Relaxed point defects in Mg2AsSbRb2 (P4mm)

Each is one defect in a periodic cell, named by the atoms that it adds and removes. Nearby atoms may have rearranged, and its site needn't be the most stable one. Unless it was free, the lattice is the bulk crystal's, which may come from another functional.

Rb in place of one As atom (As7Mg16Rb17Sb8, charge -1, atomic moments summing to 0.4 μB), loosely relaxed in r2SCAN:
48
Lattice="0 9.4954 -8.358 9.4954 0 -8.358 -9.4954 0 -8.358" pbc="T T T"
Rb -0.412 8.984 -22.379
Rb 0.042 4.759 -19.915
Sb -2.338 7.159 -18.528
Sb 2.4 7.133 -18.4
Mg -2.353 4.77 -16.91
Mg -4.721 7.139 -16.909
Mg 2.302 4.719 -16.809
Mg -0.008 7.132 -16.764
Mg 4.787 7.164 -16.84
Mg -2.367 9.489 -16.753
Mg -0.183 2.297 -16.698
Mg -7.185 9.301 -16.712
As 4.725 4.734 -15.485
As -4.703 4.786 -15.456
As -0.052 4.811 -15.406
As -4.687 9.44 -15.394
Rb 2.516 2.526 -13.955
Rb 2.352 7.125 -14.026
Rb -2.531 2.648 -13.858
Rb 6.737 6.774 -13.886
Rb -6.819 6.948 -13.858
Rb -2.369 7.122 -13.936
Rb 4.704 4.688 -11.651
Rb -4.733 0.047 -11.555
Rb 4.683 0.033 -11.612
Rb 0.029 4.669 -11.618
Rb -4.778 4.707 -11.376
Rb 0.088 0.109 -10.945
Sb 7.074 2.471 -10.311
Sb 2.487 7.06 -10.33
Sb -2.35 7.142 -10.143
Sb -7.204 2.288 -10.001
Sb -2.37 2.405 -10.025
Sb 2.412 2.412 -9.993
Mg 7.15 0.15 -8.562
Mg 0.164 7.141 -8.591
Mg 4.818 2.409 -8.491
Mg -2.335 4.795 -8.473
Mg 2.417 4.817 -8.493
Mg -4.78 2.303 -8.441
Mg 2.454 0.036 -8.347
Mg 0.034 2.464 -8.343
As 0.034 0.037 -7.025
As 4.837 0.026 -7.005
As 0.029 4.856 -7.001
Rb -2.371 2.36 -5.666
Rb 2.422 2.42 -5.581
Rb 0.01 0.005 -3.202

Rb in place of one As atom (As7Mg16Rb17Sb8, charge -3, atomic moments summing to 1.3 μB), relaxed in r2SCAN:
48
Lattice="0 9.4954 -8.358 9.4954 0 -8.358 -9.4954 0 -8.358" pbc="T T T"
Rb -0.211 9.11 -22.319
Rb 0.028 4.765 -19.924
Sb -2.355 7.134 -18.489
Sb 2.398 7.123 -18.421
Mg -2.34 4.725 -16.898
Mg -4.764 7.149 -16.906
Mg 2.324 4.725 -16.837
Mg 0.006 7.108 -16.76
Mg 4.782 7.163 -16.848
Mg -0.086 2.218 -16.717
Mg -7.255 9.393 -16.746
As 4.73 4.742 -15.473
As -4.711 4.78 -15.468
As -0.027 4.786 -15.417
As -4.723 9.46 -15.409
Rb -2.38 7.11 -13.999
Rb 2.353 7.113 -14.03
Rb 2.473 2.492 -13.934
Rb -2.506 2.61 -13.899
Rb 6.799 6.857 -13.891
Rb -6.848 6.983 -13.893
Rb -4.708 0.042 -11.57
Rb 4.66 0.026 -11.599
Rb 0.015 4.648 -11.605
Rb 4.718 4.691 -11.602
Rb -4.746 4.73 -11.439
Rb 0.066 0.095 -10.876
Sb 7.085 2.428 -10.283
Sb 2.453 7.069 -10.319
Sb -2.365 7.128 -10.205
Sb -7.131 2.358 -10.144
Sb -2.377 2.412 -10.028
Sb 2.409 2.423 -9.974
Mg -4.774 2.328 -8.464
Mg 4.823 2.375 -8.477
Mg -2.337 4.798 -8.471
Mg 2.381 4.83 -8.478
Mg 0.082 7.21 -8.487
Mg -2.394 0.007 -8.39
Mg 7.217 0.059 -8.439
Mg 2.434 0.019 -8.344
Mg 0.015 2.457 -8.325
As 0.006 0.013 -7.023
As 4.777 0.011 -7.006
As 0.015 4.819 -6.993
Rb -2.388 2.36 -5.66
Rb 2.426 2.422 -5.617
Rb 0.01 0.009 -3.204

Rb in place of one Sb atom (As8Mg16Rb17Sb7, charge +2), loosely relaxed in r2SCAN:
48
Lattice="0 9.4954 -8.358 9.4954 0 -8.358 -9.4954 0 -8.358" pbc="T T T"
Rb -0.2 9.289 -19.998
Rb 4.957 9.287 -20.007
Rb 0.003 4.747 -19.833
Rb -4.743 9.492 -19.833
Sb -2.37 7.122 -18.36
Sb 2.379 7.319 -18.399
Mg -0.064 2.37 -16.835
Mg -2.395 4.743 -16.752
Mg 2.379 4.814 -16.835
Mg -4.75 7.096 -16.754
Mg 0.008 7.145 -16.751
Mg -7.123 9.425 -16.839
Mg 4.747 7.151 -16.735
As 0.01 0.004 -15.395
As 0.004 4.747 -15.413
As 4.745 4.741 -15.396
As -4.725 4.767 -15.235
As -0.018 9.475 -15.234
As 4.77 9.475 -15.215
Rb 2.381 2.371 -14.371
Rb -2.38 7.129 -13.98
Rb -2.308 2.372 -13.871
Rb 2.378 7.057 -13.872
Rb 7.123 7.121 -13.929
Rb -7.117 7.191 -13.868
Rb -0.224 4.974 -11.682
Rb 4.951 4.945 -11.639
Rb -4.743 4.755 -11.484
Rb -0.004 9.491 -11.485
Rb 2.326 2.414 -11.011
Sb -7.118 2.373 -10.043
Sb -2.164 2.379 -10.043
Sb 6.93 2.371 -10.039
Sb 2.37 6.913 -10.04
Sb -2.38 7.127 -9.999
Mg -4.675 2.378 -8.481
Mg -2.347 0.005 -8.396
Mg 7.095 0.002 -8.377
Mg -2.345 4.75 -8.383
Mg -0.002 7.094 -8.383
Mg 2.379 0.01 -8.128
Mg 0.001 2.375 -8.111
Mg 4.739 2.37 -8.13
Mg 2.374 4.745 -8.113
As -4.747 0.001 -7.059
As -0.02 4.769 -6.856
Rb -2.442 2.372 -5.51
Rb 2.378 2.373 -5.402

Rb in place of one Sb atom (As8Mg16Rb17Sb7, charge +4), relaxed in r2SCAN:
48
Lattice="0 9.4954 -8.358 9.4954 0 -8.358 -9.4954 0 -8.358" pbc="T T T"
Rb -0.199 9.292 -20.025
Rb 4.947 9.296 -20.026
Rb 0.015 4.735 -19.895
Sb -2.37 7.122 -18.422
Sb 2.376 7.285 -18.439
Mg -0.024 2.373 -16.829
Mg -2.349 4.774 -16.812
Mg 2.376 4.774 -16.83
Mg -4.72 7.145 -16.813
Mg -0.024 7.098 -16.811
Mg 4.774 7.1 -16.813
Mg -7.123 9.468 -16.831
Mg -2.395 9.47 -16.814
Mg 7.144 9.471 -16.813
Mg 2.375 9.141 -16.367
As 0.002 0.002 -15.416
As 0.004 4.745 -15.419
As 4.747 4.747 -15.416
As -4.762 4.734 -15.323
Rb 2.377 2.373 -14.197
Rb -2.377 7.126 -13.975
Rb 7.122 7.123 -13.974
Rb -2.177 2.38 -13.808
Rb 2.369 6.924 -13.809
Rb -7.115 7.324 -13.805
Rb 4.949 4.944 -11.668
Rb -0.205 4.955 -11.682
Rb -4.759 0.013 -11.537
Rb -4.763 4.731 -11.54
Rb 2.355 2.39 -10.295
Sb -7.119 2.374 -10.069
Sb -2.206 2.376 -10.081
Sb 6.962 2.375 -10.08
Sb 2.372 6.954 -10.079
Sb -2.374 7.124 -10.068
Mg -4.719 2.376 -8.472
Mg -2.395 4.776 -8.456
Mg -0.027 7.145 -8.455
Mg -0.359 2.375 -8.002
Mg 5.103 2.374 -8.01
Mg 2.374 5.107 -8.002
As -4.75 0.004 -7.063
As 0.016 0.015 -6.964
As 4.733 0.016 -6.953
As 0.015 4.734 -6.952
Rb -2.575 2.369 -5.447
Rb 2.375 2.376 -5.407
Rb 0.018 0.017 -3.182

Rb in place of one Sb atom (As8Mg16Rb17Sb7, charge -2), relaxed in r2SCAN:
48
Lattice="0 9.4954 -8.358 9.4954 0 -8.358 -9.4954 0 -8.358" pbc="T T T"
Rb -0.551 8.962 -20.35
Rb 4.921 9.49 -19.905
Rb -0.014 4.768 -19.787
Rb -4.74 9.492 -19.787
Sb 2.341 7.386 -18.436
Sb -2.414 7.095 -18.271
Mg 2.388 4.875 -16.916
Mg 0.036 2.41 -16.799
Mg 4.777 7.22 -16.769
Mg -2.408 4.702 -16.722
Mg -4.806 7.1 -16.721
Mg 0.017 7.218 -16.699
As 4.751 4.765 -15.579
As -4.789 4.721 -15.378
As 0.05 4.801 -15.412
As 0.076 0.086 -15.324
As 4.892 9.379 -15.113
As -0.038 9.471 -15.14
Rb 2.508 2.516 -14.26
Rb -2.428 2.433 -13.967
Rb -7.077 7.081 -13.963
Rb -2.404 7.11 -13.95
Rb 6.843 6.861 -13.805
Rb 2.437 7.012 -13.849
Rb -0.025 4.942 -11.554
Rb -4.677 4.833 -11.461
Rb 4.788 4.791 -11.399
Rb 1.625 1.652 -11.085
Sb -7.066 2.441 -10.094
Sb -2.128 2.354 -10.078
Sb 7.162 2.356 -9.993
Sb -2.321 7.186 -10.018
Sb 2.346 7.166 -9.993
Mg 4.46 2.255 -8.629
Mg -4.635 2.402 -8.559
Mg 2.244 4.464 -8.634
Mg -7.098 0.045 -8.442
Mg -2.289 4.791 -8.41
Mg -2.29 0.031 -8.341
Mg 7.147 0.02 -8.273
Mg 0.008 7.157 -8.274
Mg 2.483 0.177 -8.132
Mg 0.16 2.501 -8.131
As -4.708 0.063 -7.052
As -0.136 4.91 -6.749
Rb -2.496 2.451 -5.492
Rb 2.454 2.465 -5.471
Rb 0.031 0.041 -3.134

Rb in place of one Sb atom (As8Mg16Rb17Sb7, charge +3, atomic moments summing to 0.4 μB), loosely relaxed in r2SCAN:
48
Lattice="0 9.4954 -8.358 9.4954 0 -8.358 -9.4954 0 -8.358" pbc="T T T"
Rb -0.209 9.283 -20.015
Rb 4.966 9.278 -20.031
Rb 0.003 4.747 -19.862
Sb -2.371 7.121 -18.392
Sb 2.378 7.327 -18.411
Mg -0.052 2.372 -16.832
Mg -2.379 4.758 -16.778
Mg 2.377 4.802 -16.832
Mg -4.736 7.115 -16.779
Mg -0.009 7.128 -16.777
Mg 4.762 7.131 -16.77
Mg -7.124 9.442 -16.833
Mg -2.366 9.485 -16.779
Mg 7.114 9.482 -16.77
Mg 2.378 9.349 -16.411
As 0.005 0.003 -15.408
As 0.002 4.747 -15.418
As 4.745 4.745 -15.407
As -4.737 4.758 -15.257
As -0.009 9.486 -15.256
As 4.76 9.485 -15.241
Rb 2.375 2.374 -14.282
Rb -2.376 7.125 -13.981
Rb 7.122 7.122 -13.95
Rb -2.253 2.377 -13.846
Rb 2.373 7.002 -13.846
Rb -7.118 7.247 -13.845
Rb -0.225 4.975 -11.682
Rb 4.961 4.957 -11.657
Rb -4.746 -0.001 -11.503
Rb -4.748 4.749 -11.513
Rb 2.358 2.388 -10.808
Sb -2.167 2.379 -10.053
Sb 6.92 2.37 -10.052
Sb 2.37 6.916 -10.053
Sb -7.118 2.374 -10.048
Sb -2.375 7.123 -10.034
Mg -4.692 2.378 -8.474
Mg -2.366 4.763 -8.413
Mg -0.014 7.114 -8.413
Mg 4.896 2.372 -8.054
Mg -0.152 2.376 -8.047
Mg 2.373 4.9 -8.048
As -4.749 0.002 -7.062
As -0.01 4.759 -6.884
Rb -2.497 2.372 -5.486
Rb 2.375 2.374 -5.415
Rb 0.002 0.001 -3.155

Rb in place of one Sb atom (As8Mg16Rb17Sb7, charge +1, atomic moments summing to 0.5 μB), loosely relaxed in r2SCAN:
48
Lattice="0 9.4954 -8.358 9.4954 0 -8.358 -9.4954 0 -8.358" pbc="T T T"
As -0.005 9.479 -23.787
Rb 4.947 9.3 -20.057
Rb -0.169 9.293 -20.03
Rb -0.005 4.755 -19.817
Rb -4.736 9.484 -19.811
Sb -2.36 7.11 -18.388
Sb 2.377 7.326 -18.367
Mg -7.122 9.415 -16.85
Mg -0.075 2.371 -16.831
Mg 2.379 4.826 -16.834
Mg -4.744 7.082 -16.774
Mg -2.333 9.494 -16.775
Mg -2.403 4.743 -16.748
Mg 0.007 7.153 -16.75
Mg 4.755 7.164 -16.735
Mg 7.082 9.49 -16.733
As -4.729 9.478 -15.485
As -0.005 4.757 -15.427
As 4.765 4.756 -15.432
As -4.715 4.778 -15.205
As -0.027 9.466 -15.207
As 4.793 9.453 -15.165
Rb 2.393 2.358 -14.41
Rb -2.393 7.143 -13.979
Rb -2.285 2.367 -13.874
Rb 2.385 7.029 -13.873
Rb 7.137 7.106 -13.921
Rb -7.11 7.262 -13.851
Rb 4.949 4.911 -11.668
Rb -0.234 4.984 -11.71
Rb -4.739 4.774 -11.463
Rb -0.022 9.486 -11.464
Rb 2.256 2.474 -10.973
Sb -7.121 2.375 -10.046
Sb -2.157 2.382 -10.039
Sb 6.924 2.373 -10.006
Sb 2.366 6.905 -10.038
Sb -2.372 7.122 -10.011
Mg -4.665 2.376 -8.492
Mg -2.329 4.751 -8.389
Mg -0.002 7.078 -8.388
Mg 2.395 0.056 -8.101
Mg 0.041 2.369 -8.103
Mg 4.693 2.357 -8.103
Mg 2.383 4.705 -8.104
As -0.015 4.765 -6.837
Rb -2.511 2.365 -5.492
Rb 2.376 2.374 -5.393

Rb in place of one Sb atom (As8Mg16Rb17Sb7, charge -1, atomic moments summing to 0.5 μB), relaxed in r2SCAN:
48
Lattice="0 9.4954 -8.358 9.4954 0 -8.358 -9.4954 0 -8.358" pbc="T T T"
Rb -0.499 9.007 -20.328
Rb 4.914 9.489 -19.933
Rb -0.033 4.753 -19.793
Rb -4.755 9.473 -19.794
Sb 2.374 7.349 -18.46
Sb -2.409 7.101 -18.306
Mg 2.38 4.857 -16.917
Mg 0.011 2.41 -16.816
Mg 0.037 7.226 -16.773
Mg 4.791 7.192 -16.766
Mg -2.405 4.717 -16.735
Mg -4.791 7.102 -16.735
Mg 7.15 9.488 -16.634
As 4.741 4.755 -15.559
As 0.076 0.088 -15.353
As -4.781 4.726 -15.358
As 0.03 4.817 -15.434
As 4.917 9.352 -15.072
Rb 2.474 2.485 -14.317
Rb -2.353 7.158 -14.01
Rb -2.366 2.437 -13.936
Rb 2.434 6.99 -13.853
Rb -7.073 7.142 -13.936
Rb 6.835 6.852 -13.762
Rb -0.021 4.93 -11.577
Rb -4.687 4.822 -11.498
Rb 4.704 4.71 -11.295
Rb 1.659 1.679 -10.997
Sb -7.086 2.42 -10.109
Sb -2.162 2.386 -10.102
Sb 7.105 2.339 -9.982
Sb 2.325 7.116 -9.983
Sb -2.331 7.178 -10.041
Mg -4.652 2.393 -8.56
Mg -7.098 0.022 -8.458
Mg -2.283 0.05 -8.415
Mg 4.575 2.214 -8.405
Mg 2.201 4.586 -8.405
Mg -2.318 4.804 -8.409
Mg -0.022 7.162 -8.275
Mg 2.586 0.091 -8.165
Mg 0.076 2.603 -8.165
As -4.693 0.043 -7.077
As 0.063 0.078 -6.946
As -0.161 4.933 -6.711
Rb -2.518 2.45 -5.495
Rb 2.427 2.441 -5.497
Rb 0.018 0.029 -3.154

Mg in place of one As atom (As7Mg17Rb16Sb8, charge +1, atomic moments summing to 0.5 μB), relaxed in r2SCAN:
48
Lattice="0 9.4954 -8.358 9.4954 0 -8.358 -9.4954 0 -8.358" pbc="T T T"
Mg -0.066 9.426 -23.664
Rb 0.011 4.801 -19.937
Rb 4.715 9.486 -19.926
Rb -0.018 9.474 -19.753
Sb -2.378 7.114 -18.412
Sb 2.396 7.128 -18.405
Mg 0.013 2.565 -16.868
Mg -2.39 4.768 -16.769
Mg 2.386 4.767 -16.777
Mg -4.722 7.103 -16.767
Mg -0.003 7.122 -16.765
Mg -2.37 9.489 -16.765
Mg 4.717 7.128 -16.715
As 4.742 4.74 -15.357
As -0.009 9.484 -15.363
As -4.745 4.748 -15.347
As 0.002 4.778 -15.342
Rb 2.448 2.446 -13.929
Rb -2.504 2.493 -13.875
Rb -7 6.99 -13.874
Rb 6.996 6.996 -13.868
Rb -2.354 7.137 -13.884
Rb 2.334 7.148 -13.915
Rb -4.69 0.007 -11.578
Rb -0.005 4.71 -11.569
Rb 4.751 4.749 -11.57
Rb -4.694 4.799 -11.466
Sb -7.091 2.4 -10.095
Sb 2.375 2.372 -10.121
Sb 7.109 2.393 -10.088
Sb 2.395 7.108 -10.084
Sb -2.361 2.394 -10.048
Sb -2.294 7.197 -9.907
Mg -6.925 0.012 -8.508
Mg 6.793 0.113 -8.458
Mg 0.113 6.787 -8.459
Mg 2.344 0.016 -8.418
Mg 0.02 2.341 -8.418
Mg -4.724 2.383 -8.419
Mg 4.694 2.417 -8.427
Mg -2.365 4.714 -8.357
Mg 2.42 4.691 -8.425
As -4.711 0 -6.984
As 4.629 0.039 -6.964
As 0.041 4.627 -6.964
Rb -2.344 2.332 -5.558
Rb 2.355 2.355 -5.552
Rb 0.024 0.021 -3.163

Mg in place of one As atom (As7Mg17Rb16Sb8, charge +5), loosely relaxed in r2SCAN:
48
Lattice="0 9.4954 -8.358 9.4954 0 -8.358 -9.4954 0 -8.358" pbc="T T T"
Rb 0.008 4.78 -19.899
Rb 4.714 9.486 -19.9
Rb 0.001 9.493 -19.725
Sb -2.406 7.085 -18.418
Sb 2.41 7.083 -18.413
Mg 0.001 2.966 -16.762
Mg 0 7.142 -16.784
Mg -6.531 9.494 -16.76
Mg -2.351 9.491 -16.786
Mg 2.354 9.494 -16.785
Mg 6.535 9.492 -16.765
Mg -2.411 4.827 -16.672
Mg 2.408 4.826 -16.675
Mg -4.666 7.082 -16.673
Mg 4.671 7.088 -16.677
As -4.747 4.744 -15.306
As 4.749 4.747 -15.313
As -0.01 4.905 -15.193
As -4.589 9.482 -15.193
Rb -2.487 2.485 -13.832
Rb 2.49 2.49 -13.836
Rb -7.006 7.005 -13.829
Rb 7.005 7.005 -13.834
Rb -2.399 7.094 -13.815
Rb 2.401 7.097 -13.827
Rb -0.006 9.486 -12.266
Rb -4.711 0.005 -11.543
Rb -0.007 4.71 -11.541
Rb -4.746 4.745 -11.44
Rb 4.753 4.744 -11.436
Sb -2.409 2.407 -10.052
Sb 2.409 2.405 -10.057
Sb -7.28 2.214 -9.855
Sb 7.287 2.212 -9.859
Sb -2.213 7.274 -9.859
Sb 2.215 7.284 -9.858
Mg 0.003 2.351 -8.427
Mg 0.002 6.534 -8.407
Mg -4.668 2.405 -8.316
Mg 4.67 2.407 -8.313
Mg -2.406 4.668 -8.319
Mg 2.412 4.665 -8.315
As 0.002 -0.001 -7.161
As 4.592 0.009 -6.836
As 0.012 4.591 -6.839
Rb -2.395 2.396 -5.467
Rb 2.396 2.393 -5.458
Mg 0.005 0.006 -0.935

Mg in place of one As atom (As7Mg17Rb16Sb8, charge -3), relaxed in r2SCAN:
48
Lattice="0 9.4954 -8.358 9.4954 0 -8.358 -9.4954 0 -8.358" pbc="T T T"
Mg -0.001 9.494 -23.224
Rb -0.007 4.794 -19.915
Rb -4.699 9.485 -19.916
Rb 0.003 9.493 -19.595
Sb -2.384 7.107 -18.395
Sb 2.385 7.112 -18.401
Mg -2.357 4.719 -16.811
Mg 2.355 4.722 -16.818
Mg -4.773 7.136 -16.81
Mg -0.001 7.124 -16.754
Mg 4.773 7.139 -16.817
Mg -2.37 9.49 -16.751
Mg 0.006 2.272 -16.694
Mg 7.218 9.486 -16.695
As -4.748 4.747 -15.405
As 4.749 4.746 -15.4
As 0 4.814 -15.38
As -4.684 9.494 -15.376
As 0.001 9.494 -15.351
As 4.685 9.494 -15.378
Rb -2.379 7.116 -13.976
Rb 2.371 7.126 -13.977
Rb -2.463 2.463 -13.855
Rb 2.47 2.477 -13.857
Rb -7.034 7.032 -13.854
Rb 7.024 7.019 -13.859
Rb 4.703 0.007 -11.559
Rb -4.745 4.747 -11.569
Rb 0.009 4.696 -11.556
Rb 4.751 4.744 -11.567
Rb 0.002 9.492 -11.457
Sb -7.087 2.401 -10.187
Sb 7.094 2.398 -10.166
Sb -2.405 7.089 -10.19
Sb 2.408 7.088 -10.17
Sb -2.378 2.379 -10.039
Sb 2.39 2.382 -10.041
Mg -4.77 2.353 -8.458
Mg 4.775 2.356 -8.452
Mg -2.353 4.77 -8.459
Mg 2.36 4.771 -8.453
Mg 2.372 0.002 -8.394
Mg 0.007 2.369 -8.394
Mg -7.219 0.003 -8.337
Mg -0.003 7.219 -8.338
As 0.001 4.681 -7.019
Rb -2.368 2.369 -5.617
Rb 2.379 2.377 -5.622

Mg in place of one As atom (As7Mg17Rb16Sb8, charge +4, atomic moments summing to 0.3 μB), relaxed in r2SCAN:
48
Lattice="0 9.4954 -8.358 9.4954 0 -8.358 -9.4954 0 -8.358" pbc="T T T"
Rb 0.007 4.775 -19.899
Rb 4.719 9.488 -19.898
Rb 0.001 9.494 -19.766
Sb -2.398 7.092 -18.421
Sb 2.405 7.089 -18.411
Mg 0 2.914 -16.756
Mg 0 7.148 -16.775
Mg -6.579 9.491 -16.757
Mg -2.345 9.491 -16.776
Mg 6.584 9.493 -16.757
Mg -2.407 4.815 -16.693
Mg 2.407 4.816 -16.685
Mg -4.676 7.085 -16.694
Mg 4.679 7.088 -16.687
As -4.747 4.745 -15.311
As 4.748 4.746 -15.308
As -0.006 4.895 -15.208
As -4.598 9.487 -15.21
Rb -2.46 2.458 -13.854
Rb 2.456 2.454 -13.859
Rb -7.034 7.033 -13.856
Rb 7.041 7.038 -13.859
Rb -2.391 7.102 -13.83
Rb 2.386 7.11 -13.837
Rb -0.001 9.489 -12.112
Rb -4.717 0.004 -11.541
Rb -0.004 4.715 -11.54
Rb 4.751 4.744 -11.458
Rb -4.747 4.744 -11.438
Sb -2.402 2.401 -10.052
Sb 2.403 2.398 -10.063
Sb -7.249 2.243 -9.888
Sb 7.259 2.237 -9.903
Sb -2.246 7.246 -9.891
Sb 2.242 7.254 -9.906
Mg 2.347 0 -8.419
Mg 0.004 2.345 -8.418
Mg 0.002 6.583 -8.4
Mg -4.676 2.404 -8.327
Mg 4.68 2.405 -8.336
Mg -2.404 4.677 -8.329
Mg 2.408 4.676 -8.337
As 0.001 -0.001 -7.096
As 4.601 0.005 -6.853
As 0.008 4.601 -6.853
Rb -2.383 2.384 -5.48
Rb 2.39 2.388 -5.472
Mg 0.004 0.003 -0.652

Mg in place of one Sb atom (As8Mg17Rb16Sb7, charge -1), loosely relaxed in r2SCAN:
48
Lattice="0 9.4954 -8.358 9.4954 0 -8.358 -9.4954 0 -8.358" pbc="T T T"
Rb 4.818 9.427 -19.948
Rb -0.008 9.491 -19.872
Rb -0.003 4.753 -19.805
Rb -4.745 9.49 -19.805
Sb -2.374 7.121 -18.39
Sb 2.408 7.164 -18.377
Mg -0.009 2.374 -16.779
Mg -2.404 4.723 -16.77
Mg 2.374 4.759 -16.779
Mg -4.773 7.09 -16.77
Mg 0.025 7.153 -16.771
Mg -7.122 9.483 -16.779
Mg 4.776 7.121 -16.701
Mg 7.124 9.468 -16.702
As 0.008 0.009 -15.354
As -4.79 4.705 -15.372
As 4.738 4.74 -15.353
As -0.021 4.77 -15.392
As -4.728 9.475 -15.392
As 4.855 9.389 -15.157
Rb 2.373 2.374 -14.125
Rb -2.375 7.123 -13.974
Rb -2.327 2.37 -13.889
Rb 2.38 7.073 -13.887
Rb -7.129 7.173 -13.888
Rb 7.118 7.124 -13.799
Rb -0.073 4.817 -11.593
Rb 4.757 4.749 -11.513
Rb -4.739 4.758 -11.495
Rb -0.008 9.484 -11.494
Mg 2.371 2.376 -10.304
Sb -7.121 2.373 -10.065
Sb 7.085 2.341 -10.019
Sb -2.337 2.409 -10.019
Sb -2.374 7.122 -10.027
Sb 2.34 7.076 -10.019
Mg -2.344 0.026 -8.414
Mg -4.738 2.375 -8.421
Mg 2.544 0.078 -8.335
Mg 4.671 2.206 -8.341
Mg 0.075 2.547 -8.339
Mg 2.201 4.67 -8.332
Mg -2.378 4.777 -8.343
Mg -0.029 7.123 -8.342
As 0.043 0.044 -7.016
As -0.112 4.859 -6.794
Rb -2.423 2.38 -5.532
Rb 2.374 2.373 -5.515

Mg in place of one Sb atom (As8Mg17Rb16Sb7, charge -3), relaxed in r2SCAN:
48
Lattice="0 9.4954 -8.358 9.4954 0 -8.358 -9.4954 0 -8.358" pbc="T T T"
As -0.005 9.494 -23.724
Rb -0.042 9.449 -19.895
Rb 4.78 9.462 -19.881
Rb -0.007 4.754 -19.805
Rb -4.74 9.489 -19.803
Sb -2.374 7.122 -18.353
Sb 2.369 7.102 -18.373
Mg -0.002 2.374 -16.783
Mg 2.374 4.749 -16.782
Mg -7.123 9.494 -16.782
Mg -2.4 4.737 -16.699
Mg -4.759 7.097 -16.699
Mg 0.011 7.147 -16.699
Mg 4.741 7.151 -16.708
As 0.004 4.743 -15.353
As 4.75 4.752 -15.366
As -4.686 4.81 -15.201
As -0.063 9.435 -15.201
As 4.791 9.452 -15.244
Rb 2.373 2.374 -14.079
Rb -2.363 2.368 -13.898
Rb -7.128 7.135 -13.9
Rb 2.379 7.111 -13.899
Rb -2.375 7.122 -13.843
Rb 7.118 7.125 -13.848
Rb -0.033 4.781 -11.525
Rb 4.792 4.791 -11.537
Rb -4.731 4.762 -11.437
Rb -0.015 9.48 -11.438
Mg 2.374 2.374 -10.392
Sb -7.121 2.373 -10.067
Sb -2.39 2.37 -10.014
Sb 7.139 2.379 -10.014
Sb -2.374 7.121 -10.002
Sb 2.378 7.14 -10.014
Mg 2.367 0.174 -8.507
Mg 0.176 2.369 -8.503
Mg 4.573 2.381 -8.504
Mg 2.378 4.573 -8.506
Mg 7.091 0.007 -8.351
Mg -4.746 2.375 -8.425
Mg -2.349 0.012 -8.342
Mg -2.345 4.742 -8.349
Mg 0.005 7.093 -8.349
As -4.754 0.007 -6.997
As -0.049 4.797 -6.88
Rb 2.373 2.374 -5.588
Rb -2.388 2.381 -5.541

Mg in place of one Rb atom (As8Mg17Rb15Sb8, charge +1), relaxed in r2SCAN:
48
Lattice="0 9.4954 -8.358 9.4954 0 -8.358 -9.4954 0 -8.358" pbc="T T T"
Rb -0.029 4.795 -19.929
Sb -2.298 7.228 -18.438
Sb 2.241 7.22 -18.433
Mg -0.028 2.358 -16.87
Mg -2.387 4.73 -16.807
Mg 2.328 4.723 -16.807
Mg -4.796 7.138 -16.804
Mg 4.739 7.138 -16.808
Mg -0.029 6.99 -16.668
Mg 2.476 9.494 -16.669
As -0.03 0 -15.52
As 4.72 4.747 -15.453
As -4.777 4.749 -15.446
As -0.027 4.685 -15.354
As 4.782 9.494 -15.355
Rb -2.274 2.244 -13.895
Rb 2.203 2.233 -13.888
Rb -2.458 7.068 -13.927
Rb 2.399 7.067 -13.929
Rb -7.287 7.259 -13.89
Rb 7.227 7.258 -13.888
Rb -4.725 -0.001 -11.575
Rb 4.671 0.002 -11.572
Rb -4.778 4.745 -11.559
Rb -0.028 4.698 -11.575
Rb 4.72 4.746 -11.571
Sb -2.302 2.268 -10.075
Sb 2.241 2.268 -10.078
Sb -7.131 2.39 -10.147
Sb 7.074 2.395 -10.146
Sb -2.42 7.105 -10.141
Sb 2.368 7.101 -10.142
Mg -0.033 0 -10.026
Mg -7.168 0 -8.512
Mg 7.108 0.002 -8.511
Mg -2.385 4.768 -8.452
Mg -0.028 7.139 -8.511
Mg -4.8 2.356 -8.449
Mg 4.739 2.36 -8.449
Mg 2.331 4.768 -8.448
Mg -2.536 -0.001 -8.308
Mg -0.028 2.506 -8.311
As -0.03 0.001 -7.087
As -4.843 0.002 -6.995
As -0.031 4.812 -6.998
Rb -2.458 2.427 -5.567
Rb 2.401 2.431 -5.564
Rb -0.028 0.001 -3.254
